Relaxed structures from a DFT study of one Co atom on free-standing monolayer 1H-WS2 with one S vacancy in the upper face

They can include metastable forms and reference structures, such as a clean host or a free molecule. Learned potentials proposed many of the starting structures, and made any amorphous part.

A slab (CoS53W27, net moment 3 μB), relaxed in r2SCAN+rVV10:
81
Lattice="14.2655 8.2362 0 -14.2655 8.2362 0 0 0 17" pbc="T T F"
Co -1.657 0.956 6.36
S -14.195 8.195 7.276
S -1.578 2.833 7.37
S 1.622 2.765 7.411
S 11.022 8.185 7.37
S -11.091 8.26 7.442
S -1.584 13.684 7.411
S 1.566 13.71 7.442
S -4.764 2.749 7.48
S -9.516 5.493 7.49
S -6.345 5.494 7.509
S -3.181 5.497 7.497
S 0.014 5.524 7.471
S 3.183 5.503 7.498
S 6.337 5.491 7.505
S -7.928 8.236 7.503
S -4.761 8.231 7.516
S -1.588 8.237 7.505
S 1.593 8.246 7.508
S 4.756 8.243 7.516
S 7.914 8.241 7.497
S -9.497 10.985 7.493
S -6.346 10.969 7.508
S -3.175 10.963 7.498
S 0.003 10.967 7.493
S 3.168 10.983 7.503
S 6.334 10.983 7.509
S -4.778 13.696 7.471
W -1.473 0.849 8.939
W 1.507 0.939 8.927
W -0.061 14.697 8.927
W -3.166 3.636 9.03
W 0.032 3.65 8.985
W 3.168 3.653 9.039
W -11.137 6.429 9.009
W -9.53 9.156 9.047
W 9.533 9.158 9.03
W -1.581 11.901 9.039
W 1.571 11.91 9.047
W -3.145 14.618 8.985
W -6.337 3.658 9.062
W 6.339 3.66 9.068
W -7.941 6.409 9.065
W -4.756 6.399 9.074
W -1.581 6.395 9.053
W 1.59 6.407 9.059
W 4.758 6.408 9.074
W 7.936 6.406 9.053
W -6.35 9.145 9.077
W -3.171 9.147 9.074
W 0 9.151 9.068
W 3.17 9.161 9.077
W 6.345 9.154 9.074
W -4.755 11.89 9.059
W 4.745 11.907 9.065
S -1.508 2.638 10.523
S 11.226 8.222 10.523
S -11.219 8.258 10.548
S 1.504 13.822 10.548
S -4.728 2.729 10.609
S 1.537 2.68 10.562
S 4.737 2.739 10.619
S -9.562 5.52 10.605
S -6.35 5.485 10.63
S -3.153 5.455 10.615
S 0.005 5.452 10.596
S 3.163 5.472 10.623
S 6.353 5.494 10.628
S -7.959 8.236 10.63
S -4.757 8.229 10.64
S -1.582 8.222 10.628
S 1.584 8.233 10.633
S 4.759 8.24 10.64
S 7.965 8.238 10.615
S -6.339 10.983 10.633
S -3.158 10.995 10.623
S -0.004 10.999 10.619
S 3.153 11.01 10.63
S 6.339 10.991 10.63
S -4.72 13.741 10.596
S -1.553 13.8 10.562

A slab (CoS53W27, net moment 1 μB), relaxed in r2SCAN+rVV10:
81
Lattice="14.2655 8.2362 0 -14.2655 8.2362 0 0 0 17" pbc="T T F"
Co -0.002 1.893 6.448
S -1.734 2.787 7.247
S 1.732 2.787 7.247
S -0.001 16.353 7.155
S -11.042 8.227 7.292
S 11.04 8.226 7.292
S -1.573 13.697 7.347
S 1.571 13.698 7.347
S -6.346 5.495 7.417
S -3.2 5.516 7.392
S -0.001 5.521 7.351
S 3.198 5.516 7.392
S 6.344 5.495 7.417
S -7.908 8.237 7.406
S -4.757 8.244 7.428
S -1.59 8.248 7.413
S 1.588 8.248 7.413
S 4.755 8.244 7.428
S 7.906 8.237 7.406
S -9.463 10.99 7.391
S -6.33 10.978 7.421
S -3.167 10.978 7.416
S -0.001 10.975 7.411
S 3.165 10.978 7.416
S 6.328 10.978 7.421
S 9.461 10.99 7.391
S -4.774 13.711 7.387
S 4.772 13.711 7.387
W -0.001 3.627 8.826
W -12.688 9.081 8.757
W 12.686 9.081 8.757
W -3.202 3.663 8.929
W 3.2 3.663 8.93
W -11.11 6.42 8.897
W -1.588 6.396 8.947
W 1.586 6.395 8.947
W 11.108 6.42 8.897
W -9.522 9.148 8.937
W 9.52 9.148 8.937
W -0.001 14.714 8.852
W -7.935 6.41 8.97
W -4.76 6.408 8.982
W 4.758 6.408 8.982
W 7.932 6.41 8.97
W -6.343 9.153 8.988
W -3.168 9.156 8.988
W -0.001 9.152 8.978
W 3.166 9.156 8.988
W 6.341 9.153 8.988
W -7.913 11.898 8.978
W -4.746 11.901 8.976
W -1.576 11.91 8.963
W 1.574 11.91 8.963
W 4.744 11.901 8.976
W 7.911 11.898 8.978
S -1.537 2.636 10.365
S 1.535 2.636 10.365
S -11.211 8.241 10.44
S 11.209 8.241 10.44
S -0.001 5.409 10.459
S -9.553 5.518 10.51
S -6.352 5.494 10.542
S -3.156 5.466 10.521
S 3.154 5.466 10.522
S 6.35 5.494 10.542
S 9.551 5.518 10.51
S -7.959 8.241 10.531
S -1.58 8.214 10.534
S 1.578 8.214 10.534
S 7.957 8.241 10.531
S -9.524 10.969 10.516
S -6.332 10.989 10.548
S -3.154 11.003 10.543
S -0.001 10.998 10.536
S 3.152 11.003 10.543
S 6.33 10.989 10.548
S 9.522 10.969 10.516
S -1.541 13.827 10.466
S 1.539 13.828 10.466
S -4.755 8.236 10.552
S 4.753 8.236 10.552

A slab (CoS53W27, net moment 3 μB), relaxed in r2SCAN+rVV10:
81
Lattice="14.2655 8.2362 0 -14.2655 8.2362 0 0 0 17" pbc="T T F"
S 14.258 8.233 6.838
S 4.754 2.745 6.94
S -1.598 2.771 6.868
S 1.59 2.752 6.886
S -9.497 5.482 6.922
S -6.339 5.493 6.939
S -3.177 5.499 6.932
S -0.001 5.507 6.922
S 3.173 5.487 6.941
S 6.338 5.488 6.948
S 9.504 5.487 6.935
S -11.087 8.238 6.887
S -7.927 8.241 6.941
S -4.76 8.241 6.948
S -1.59 8.242 6.939
S 1.587 8.237 6.939
S 4.757 8.23 6.948
S 7.923 8.234 6.939
S 11.079 8.236 6.88
S -6.344 10.981 6.948
S -3.174 10.981 6.939
S -0.003 10.976 6.929
S 3.173 10.972 6.932
S 6.342 10.975 6.939
S 9.504 10.983 6.929
S -1.594 13.713 6.88
S 1.601 13.704 6.867
W -1.57 0.931 8.398
W 1.545 0.892 8.414
W 0.022 14.647 8.397
W -0.007 3.65 8.455
W 3.156 3.647 8.493
W -6.34 3.66 8.5
W -3.166 3.656 8.481
W 6.336 3.658 8.511
W -7.929 6.407 8.498
W -4.756 6.406 8.505
W -1.588 6.406 8.495
W 1.583 6.403 8.498
W 4.752 6.4 8.511
W 7.929 6.407 8.505
W 11.117 6.419 8.463
W -9.529 9.147 8.493
W 6.344 9.149 8.508
W -6.347 9.152 8.512
W -3.171 9.157 8.508
W 0 9.152 8.5
W 3.169 9.151 8.505
W 9.522 9.151 8.486
W -4.752 11.899 8.505
W -1.58 11.908 8.486
W 1.583 11.903 8.481
W 4.754 11.895 8.495
W 3.157 14.642 8.455
S -1.554 2.7 10.018
S 1.532 2.685 10.02
S -0.004 5.469 10.043
S -11.175 8.22 10.02
S 11.172 8.246 10.018
S 4.734 13.735 10.044
S -1.539 13.789 10.017
S 1.561 13.777 10.018
S -4.745 2.742 10.052
S 4.737 2.736 10.063
S -6.345 5.49 10.065
S -3.164 5.478 10.058
S 3.157 5.474 10.064
S 6.343 5.49 10.073
S 9.538 5.507 10.051
S -7.947 8.234 10.065
S -4.757 8.237 10.071
S -1.583 8.234 10.064
S 1.582 8.233 10.065
S 4.755 8.235 10.071
S 7.944 8.239 10.064
S -6.34 10.985 10.073
S -3.158 10.997 10.064
S 0.002 10.993 10.052
S 3.162 10.993 10.058
S 6.339 10.984 10.065
Co -14.26 8.238 10.162

A slab (CoS53W27, net moment 3 μB), relaxed in r2SCAN+rVV10:
81
Lattice="14.2655 8.2362 0 -14.2655 8.2362 0 0 0 17" pbc="T T F"
Co 12.626 7.29 6.452
S 0.103 0.06 7.151
S 10.984 8.344 7.243
S -1.548 13.577 7.243
S 1.615 2.749 7.342
S -1.607 2.796 7.289
S 9.482 5.475 7.346
S -11.077 8.26 7.342
S 1.618 13.684 7.289
S 4.759 2.748 7.406
S -4.789 2.782 7.388
S -9.49 5.482 7.384
S -6.345 5.501 7.417
S -3.182 5.505 7.403
S 0.002 5.513 7.384
S 3.174 5.489 7.412
S 6.325 5.488 7.408
S -7.926 8.241 7.412
S -4.763 8.231 7.423
S -1.588 8.229 7.414
S 1.591 8.227 7.417
S 4.746 8.232 7.423
S 7.887 8.248 7.387
S -3.179 10.943 7.388
S 0.015 10.935 7.388
S -6.351 10.971 7.408
S 3.176 10.965 7.403
S 6.332 10.983 7.414
W -1.523 0.943 8.754
W 1.522 0.879 8.847
W 11.122 6.422 8.822
W 0.056 14.682 8.754
W -0.008 3.64 8.893
W -3.164 3.652 8.934
W 7.931 6.412 8.942
W 9.491 9.175 8.926
W -4.747 11.899 8.942
W -1.574 11.869 8.926
W 1.58 11.907 8.934
W 3.149 14.646 8.893
W 3.162 3.645 8.958
W -6.35 3.67 8.974
W 6.338 3.659 8.973
W -7.936 6.411 8.972
W -4.758 6.403 8.984
W -1.587 6.396 8.966
W 1.584 6.394 8.972
W 4.751 6.4 8.983
W -3.172 9.146 8.978
W 0.003 9.139 8.974
W -9.528 9.153 8.958
W -6.347 9.151 8.983
W 3.165 9.151 8.984
W 6.334 9.152 8.978
W 4.746 11.901 8.966
S -1.534 2.643 10.437
S 11.213 8.247 10.361
S -1.517 13.824 10.361
S 1.522 13.824 10.437
S -4.74 2.739 10.513
S 1.519 2.656 10.461
S 4.739 2.736 10.531
S -0.004 5.44 10.506
S -6.353 5.494 10.544
S -3.16 5.459 10.528
S 3.158 5.465 10.538
S 6.36 5.495 10.529
S 9.578 5.53 10.454
S -11.206 8.224 10.461
S -7.954 8.24 10.538
S -4.758 8.236 10.548
S -1.584 8.224 10.539
S 1.581 8.224 10.544
S 4.753 8.234 10.548
S 7.951 8.234 10.517
S -6.327 10.997 10.529
S -3.159 11.006 10.518
S 0.002 10.998 10.513
S 3.147 11.007 10.528
S 6.33 10.989 10.539
S 4.709 13.749 10.506

A slab (CoS53W27, net moment 1 μB), relaxed in r2SCAN+rVV10:
81
Lattice="14.2655 8.2362 0 -14.2655 8.2362 0 0 0 17" pbc="T T F"
S -0.014 16.444 6.837
S -1.605 2.745 6.868
S 1.583 2.727 6.885
S -6.346 5.468 6.937
S -3.184 5.473 6.931
S -0.009 5.481 6.92
S 3.165 5.462 6.939
S 6.331 5.463 6.946
S -11.095 8.213 6.885
S -7.935 8.216 6.939
S -4.767 8.216 6.946
S -1.598 8.217 6.936
S 1.58 8.212 6.937
S 4.749 8.206 6.946
S 7.916 8.209 6.937
S 11.073 8.211 6.88
S 3.166 10.948 6.93
S 6.335 10.95 6.937
S -9.519 10.956 6.938
S -6.351 10.957 6.946
S -3.181 10.956 6.936
S -0.01 10.951 6.927
S 9.497 10.958 6.928
S -4.768 13.699 6.934
S -1.601 13.689 6.879
S 1.593 13.679 6.867
S 4.76 13.694 6.921
W -12.729 9.104 8.413
W 12.69 9.143 8.399
W 0.014 14.622 8.398
W -3.173 3.631 8.48
W -0.015 3.625 8.454
W 3.149 3.622 8.491
W -7.937 6.382 8.496
W -4.763 6.381 8.503
W -1.595 6.381 8.493
W 1.576 6.378 8.496
W 4.745 6.375 8.509
W 7.922 6.383 8.503
W -9.537 9.122 8.491
W -6.354 9.127 8.509
W -3.178 9.132 8.505
W -0.008 9.127 8.497
W 3.162 9.126 8.503
W 6.337 9.124 8.505
W 9.515 9.126 8.485
W -7.937 11.87 8.508
W -4.76 11.875 8.503
W -1.587 11.883 8.485
W 1.576 11.878 8.48
W 4.746 11.87 8.493
W 7.918 11.871 8.498
W -3.155 14.63 8.463
W 3.149 14.617 8.454
S -1.561 2.676 10.018
S 1.524 2.661 10.019
S -0.011 5.445 10.042
S -11.182 8.196 10.019
S 11.164 8.221 10.017
S -4.735 13.718 10.049
S 4.727 13.71 10.042
S -1.546 13.763 10.017
S 1.554 13.752 10.018
S 3.15 5.449 10.062
S -6.352 5.465 10.063
S -3.172 5.454 10.056
S 6.336 5.465 10.07
S -7.954 8.209 10.063
S -4.764 8.212 10.069
S -1.591 8.209 10.062
S 1.574 8.208 10.063
S 4.747 8.21 10.069
S 7.937 8.214 10.062
S -9.535 10.947 10.06
S -6.347 10.96 10.07
S -3.166 10.972 10.062
S -0.006 10.968 10.05
S 3.155 10.968 10.056
S 6.332 10.959 10.063
S 9.513 10.953 10.051
Co -0.001 16.451 10.163

A slab (CoS53W27, net moment 3 μB), relaxed in r2SCAN+rVV10:
81
Lattice="14.2655 8.2362 0 -14.2655 8.2362 0 0 0 17" pbc="T T F"
S 1.609 2.931 6.829
S -1.605 2.804 6.938
S -11.046 8.223 6.921
S -6.375 5.47 7.028
S -3.21 5.489 7.004
S -0.014 5.542 6.968
S 6.374 5.485 7.01
S 3.214 5.551 6.963
S -7.945 8.224 7.025
S -4.804 8.193 7.024
S -1.621 8.206 7.003
S 1.598 8.229 6.991
S 4.794 8.235 7.006
S 7.954 8.226 7.025
S 11.125 8.206 7.004
S -6.35 10.948 7.021
S -3.24 10.884 6.994
S -0.018 10.887 6.998
S 3.188 10.932 6.991
S -9.482 10.981 6.987
S 6.339 10.969 7.029
S 9.503 10.966 7.023
S -1.613 13.593 7.023
S -4.745 13.689 7.021
S 1.55 13.658 7.045
S 4.73 13.706 7.007
S 0.031 0.029 7.126
W 1.694 1.127 8.363
W -1.586 1.012 8.521
W 0.014 3.695 8.49
W 3.196 3.722 8.505
W 1.603 6.409 8.539
Co -0.072 13.739 8.519
W 3.151 14.645 8.549
W -3.175 3.667 8.561
W -7.966 6.39 8.588
W -4.788 6.378 8.59
W -1.608 6.392 8.559
W 4.784 6.411 8.564
W 7.95 6.391 8.583
W -6.369 9.125 8.595
W -3.216 9.091 8.585
W -0.012 9.09 8.565
W 3.192 9.121 8.569
W 6.361 9.137 8.588
W 9.544 9.134 8.583
W -9.544 9.151 8.56
W -1.676 11.745 8.569
W -4.768 11.849 8.587
W 1.604 11.78 8.56
W -7.921 11.888 8.572
W 4.734 11.88 8.582
W 7.919 11.88 8.591
W -3.154 14.599 8.567
W 0.316 15.795 9.366
S 1.594 2.8 10.042
S -1.526 2.761 10.103
S 4.729 2.759 10.107
S -3.178 5.473 10.14
S 0.009 5.485 10.09
S 3.185 5.503 10.109
S 6.356 5.482 10.137
S -7.984 8.227 10.148
S -1.601 8.19 10.137
S 1.593 8.201 10.124
S 4.777 8.218 10.143
S 7.961 8.222 10.15
S 11.197 8.216 10.123
S -11.251 8.257 10.119
S -0.018 10.89 10.125
S 3.175 10.929 10.149
S 6.332 10.97 10.148
S 9.526 10.968 10.142
S -1.599 13.63 10.115
S -4.734 13.699 10.141
S 1.549 13.69 10.12
S 4.7 13.723 10.14
S -6.376 5.471 10.155
S -4.796 8.192 10.161
S -3.227 10.894 10.171
S -6.365 10.961 10.152

A slab (CoS53W27, net moment 3 μB), relaxed in r2SCAN+rVV10:
81
Lattice="14.2655 8.2362 0 -14.2655 8.2362 0 0 0 17" pbc="T T F"
Co -0.001 12.891 6.604
S -0.001 0.043 7.017
S -1.799 13.797 6.973
S 1.797 13.797 6.974
S -0.001 10.864 7.117
S -1.606 2.744 7.184
S 1.604 2.744 7.184
S -9.448 5.504 7.224
S -0.001 5.491 7.225
S 9.446 5.504 7.224
S -1.608 8.204 7.225
S 1.606 8.204 7.225
S -11.072 8.296 7.175
S 11.07 8.296 7.175
S -3.224 10.958 7.183
S 3.222 10.958 7.183
S -4.766 2.759 7.256
S 4.764 2.759 7.256
S -6.327 5.497 7.268
S -3.18 5.482 7.252
S 3.178 5.482 7.252
S 6.325 5.497 7.268
S -7.92 8.25 7.26
S -4.771 8.23 7.261
S 4.769 8.23 7.261
S 7.918 8.25 7.26
S -6.362 10.983 7.257
S 6.36 10.982 7.257
W -0.001 14.688 8.514
W -1.507 0.88 8.674
W 1.505 0.88 8.674
W -11.087 6.453 8.721
W 11.085 6.453 8.721
W -1.621 11.915 8.665
W 1.619 11.915 8.665
W -3.161 3.644 8.803
W -0.001 3.63 8.752
W 3.159 3.644 8.803
W -6.336 3.669 8.831
W 6.334 3.669 8.831
W -7.916 6.42 8.82
W -4.747 6.405 8.831
W -1.586 6.392 8.801
W 1.584 6.392 8.801
W 4.745 6.405 8.831
W 7.914 6.42 8.821
W -0.001 9.119 8.763
W -9.526 9.165 8.805
W -6.345 9.16 8.829
W -3.17 9.159 8.792
W 3.168 9.159 8.792
W 6.343 9.16 8.829
W 9.523 9.165 8.805
W -4.757 11.906 8.788
W 4.755 11.906 8.788
S -0.001 11.032 10.221
S -1.509 13.819 10.166
S 1.507 13.819 10.166
S -1.527 2.648 10.306
S 1.525 2.648 10.306
S -0.001 5.449 10.347
S -9.553 5.52 10.336
S 9.551 5.52 10.336
S -11.213 8.239 10.299
S -1.576 8.242 10.35
S 1.574 8.242 10.35
S 11.211 8.239 10.299
S -3.129 11.028 10.321
S 3.127 11.028 10.321
S -4.736 2.742 10.383
S 4.734 2.742 10.383
S -6.339 5.5 10.396
S -3.149 5.47 10.379
S 3.147 5.47 10.379
S 6.337 5.5 10.396
S -7.948 8.248 10.386
S 7.946 8.248 10.387
S -4.739 8.252 10.381
S 4.737 8.252 10.381
S -6.325 11.001 10.382
S 6.323 11.001 10.382

A slab (CoS53W27, net moment 3 μB), relaxed in r2SCAN+rVV10:
81
Lattice="14.2655 8.2362 0 -14.2655 8.2362 0 0 0 17" pbc="T T F"
Co -0.001 14.568 6.36
S -0.001 0.09 7.276
S -1.61 2.746 7.441
S 1.608 2.746 7.441
S -11.06 8.267 7.41
S 11.058 8.267 7.41
S -1.666 13.698 7.37
S 1.664 13.698 7.37
S -4.767 2.764 7.493
S 4.765 2.764 7.493
S -9.474 5.495 7.471
S -6.328 5.501 7.508
S -3.171 5.497 7.503
S -0.001 5.494 7.49
S 3.168 5.497 7.503
S 6.326 5.501 7.508
S 9.472 5.495 7.471
S -7.909 8.25 7.497
S -4.75 8.242 7.517
S -1.587 8.239 7.51
S 1.585 8.239 7.51
S 4.747 8.242 7.517
S 7.907 8.25 7.497
S -6.342 10.987 7.505
S -3.172 10.978 7.497
S -0.001 10.981 7.48
S 3.17 10.978 7.497
S 6.339 10.987 7.505
W -12.698 9.08 8.927
W 12.696 9.08 8.927
W -0.001 14.781 8.939
W -3.166 3.65 9.047
W -0.001 3.621 9.009
W 3.164 3.65 9.047
W -11.089 6.448 8.985
W 11.087 6.448 8.985
W -9.518 9.162 9.039
W 9.516 9.162 9.039
W -1.568 11.922 9.03
W 1.566 11.922 9.03
W -6.341 3.669 9.068
W 6.339 3.669 9.068
W -7.922 6.419 9.058
W -4.747 6.41 9.077
W -1.581 6.4 9.065
W 1.579 6.4 9.065
W 4.745 6.41 9.077
W 7.92 6.419 9.058
W -6.338 9.161 9.074
W -3.165 9.163 9.075
W -0.001 9.164 9.062
W 3.163 9.163 9.075
W 6.336 9.161 9.074
W -4.75 11.914 9.053
W 4.748 11.914 9.053
S -1.544 2.636 10.548
S 1.542 2.636 10.548
S -1.533 13.856 10.523
S 1.531 13.856 10.523
S -4.742 2.742 10.618
S 4.74 2.742 10.618
S -0.001 5.441 10.605
S -9.542 5.523 10.595
S -6.344 5.5 10.633
S -3.155 5.47 10.63
S 3.152 5.47 10.63
S 6.342 5.5 10.633
S 9.54 5.523 10.596
S -11.176 8.236 10.561
S -7.945 8.248 10.623
S -4.75 8.246 10.64
S -1.577 8.239 10.631
S 1.575 8.239 10.631
S 4.748 8.246 10.64
S 7.943 8.248 10.623
S 11.174 8.236 10.561
S -6.331 11 10.628
S -3.149 11.024 10.616
S -0.001 11.022 10.609
S 3.147 11.024 10.616
S 6.329 11 10.628
